Relaxed surfaces of MgZr3N4 (I4/mmm)

Miller indices refer to the conventional cell with roughly a = 4.5 Å, c = 18.2 Å. A slab's termination, or an adsorbate's site, needn't be the most stable one. Unless it was free, the lattice is the bulk crystal's, which may come from another functional.

A (001) slab (4 Mg, 16 N and 12 Zr atoms), relaxed in r2SCAN with the first 16 atoms held:
32
Lattice="4.5362 0 0 0 4.5362 0 0 0 30.927" pbc="T T F"
N 0 0 12.066
Zr 2.268 0 12.066
Zr 0 2.268 12.066
N 2.268 2.268 12.066
Zr 0 0 14.307
N 2.268 0 14.346
N 0 2.268 14.346
Mg 2.268 2.268 14.332
N 0 0 16.632
Zr 2.268 0 16.606
Zr 0 2.268 16.606
N 2.268 2.268 16.58
Mg 0 0 18.88
N 2.268 0 18.866
N 0 2.268 18.866
Zr 2.268 2.268 18.906
N 0 0 7.459
N 2.268 2.268 7.548
Zr 2.268 0 7.648
Zr 0 2.268 7.648
Zr 0 0 9.809
N 2.268 0 9.776
N 0 2.268 9.776
Mg 2.268 2.268 9.824
N 0 0 21.109
Zr 2.268 0 21.139
Zr 0 2.268 21.139
N 2.268 2.268 21.219
Mg 0 0 23.382
N 2.268 0 23.392
N 0 2.268 23.392
Zr 2.268 2.268 23.353

A (001) slab (4 Mg, 16 N and 12 Zr atoms), relaxed in r2SCAN with the first 16 atoms held:
32
Lattice="4.5362 0 0 0 4.5362 0 0 0 30.9203" pbc="T T F"
N 0 0 12.015
Zr 2.268 0 12.04
Zr 0 2.268 12.04
N 2.268 2.268 12.066
Zr 0 0 14.34
N 2.268 0 14.3
N 0 2.268 14.3
Mg 2.268 2.268 14.314
N 0 0 16.58
Zr 2.268 0 16.58
Zr 0 2.268 16.58
N 2.268 2.268 16.58
Zr 0 0 18.821
Mg 2.268 2.268 18.847
N 2.268 0 18.861
N 0 2.268 18.861
N 2.268 2.268 7.421
N 0 0 7.518
Zr 2.268 0 7.625
Zr 0 2.268 7.625
Mg 0 0 9.794
N 2.268 0 9.758
N 0 2.268 9.758
Zr 2.268 2.268 9.763
N 0 0 21.121
Zr 2.268 0 21.137
Zr 0 2.268 21.137
N 2.268 2.268 21.167
Mg 0 0 23.377
N 2.268 0 23.379
N 0 2.268 23.379
Zr 2.268 2.268 23.354

A (101) slab (12 Mg, 48 N and 36 Zr atoms), relaxed in r2SCAN:
96
Lattice="4.5362 0 0 0 18.7189 0 0 0 28.2029" pbc="T T F"
N 0 0.278 7.456
Zr 2.268 0.349 7.548
Mg 0 2.32 8.101
N 2.268 2.304 8.092
N 0 11.754 8.128
Mg 2.268 11.805 8.122
N 0 4.445 8.614
N 2.268 13.849 8.63
Zr 2.268 4.41 8.745
Zr 0 13.771 8.724
N 2.268 6.577 9.204
N 0 15.947 9.166
Zr 2.268 15.944 9.249
Zr 0 6.588 9.33
Zr 0 18.191 9.542
N 2.268 18.178 9.562
N 0 8.747 9.666
Zr 2.268 8.711 9.856
Zr 0 10.896 10.093
N 2.268 10.983 10.184
Zr 2.268 1.635 10.258
N 0 1.677 10.287
Zr 0 3.795 10.829
N 2.268 3.907 10.819
N 0 13.234 10.786
Zr 2.268 13.168 10.836
N 2.268 15.42 11.294
N 0 6.044 11.362
Mg 2.268 6.041 11.427
Mg 0 15.461 11.364
Zr 2.268 17.692 11.822
N 2.268 8.257 11.922
N 0 17.638 11.87
Zr 0 8.282 11.963
Mg 0 1.086 12.438
N 0 10.47 12.436
N 2.268 1.114 12.484
Mg 2.268 10.467 12.46
N 0 3.29 13.028
Zr 2.268 3.307 12.983
Zr 0 12.64 12.974
N 2.268 12.619 13.004
N 0 14.854 13.522
N 2.268 5.498 13.561
Zr 0 5.559 13.584
Zr 2.268 14.905 13.581
N 2.268 17.081 14.014
Zr 2.268 7.715 14.136
Zr 0 17.065 14.067
N 0 7.7 14.189
Zr 2.268 0.503 14.619
N 0 0.563 14.642
Zr 0 9.876 14.622
N 2.268 9.927 14.681
Zr 0 2.755 15.219
N 2.268 2.771 15.175
Zr 2.268 12.141 15.229
N 0 12.162 15.199
N 0 4.948 15.718
Mg 0 14.314 15.743
Mg 2.268 4.975 15.765
N 2.268 14.311 15.767
Zr 2.268 16.498 16.24
N 2.268 7.142 16.333
N 0 16.524 16.281
Zr 0 7.088 16.381
Mg 0 0.021 16.775
N 2.268 0.017 16.841
Mg 2.268 9.319 16.839
N 0 9.361 16.909
N 0 2.155 17.384
Zr 2.268 2.267 17.374
N 2.268 11.547 17.417
Zr 0 11.612 17.366
Zr 0 4.426 17.945
N 2.268 4.385 17.915
N 0 13.797 18.019
Zr 2.268 13.884 18.11
Zr 0 16.069 18.347
N 2.268 16.034 18.537
N 0 6.602 18.641
Zr 2.268 6.589 18.661
Zr 2.268 18.193 18.873
Zr 0 8.837 18.953
N 2.268 8.834 19.037
N 0 18.204 18.999
Zr 0 1.651 19.458
Zr 2.268 11.009 19.478
N 2.268 1.616 19.589
N 0 10.932 19.573
Mg 2.268 3.741 20.101
N 0 3.758 20.111
Mg 0 12.976 20.081
N 2.268 13.026 20.075
Zr 0 5.713 20.655
N 2.268 5.784 20.747

A (101) slab (6 Mg, 24 N and 18 Zr atoms), relaxed in r2SCAN with the first 20 atoms held:
48
Lattice="4.5362 0 0 -2.2681 9.3594 0 0 0 27.6537" pbc="T T F"
Zr 0 8.26 11.352
N 2.268 8.26 11.352
Mg 0 1.099 11.901
N 2.268 1.113 11.904
N 0 3.281 12.446
Zr 2.268 3.306 12.452
Zr 0 5.537 13.009
N 2.268 5.498 13
N 0 7.711 13.552
Zr 2.268 7.711 13.552
Zr 2.268 0.525 14.095
N 0 0.564 14.105
Zr 0 2.756 14.653
N 2.268 2.781 14.659
N 0 4.948 15.2
Mg 2.268 4.962 15.204
Zr 0 7.161 15.753
N 2.268 7.161 15.753
Mg 0 0 16.302
N 2.268 0.014 16.305
N 2.268 2.412 7.578
Mg 0 2.465 7.564
N 0 4.501 8.061
Zr 2.268 4.426 8.16
N 2.268 6.619 8.622
Zr 0 6.622 8.753
N 0 8.78 9.082
Zr 2.268 8.738 9.281
Zr 2.268 1.555 9.546
N 0 1.644 9.638
N 2.268 3.891 10.236
Zr 0 3.825 10.268
N 0 6.036 10.792
Mg 2.268 6.045 10.847
N 0 2.191 16.837
Zr 2.268 2.29 16.828
N 2.268 4.423 17.364
Zr 0 4.466 17.385
N 0 6.652 18.045
Zr 2.268 6.649 18.077
Zr 0 8.894 18.387
N 2.268 8.9 18.462
Zr 0 1.694 18.915
N 2.268 1.653 19.043
Mg 2.268 3.804 19.537
N 0 3.815 19.556
Zr 0 5.779 20.081
N 2.268 5.855 20.164
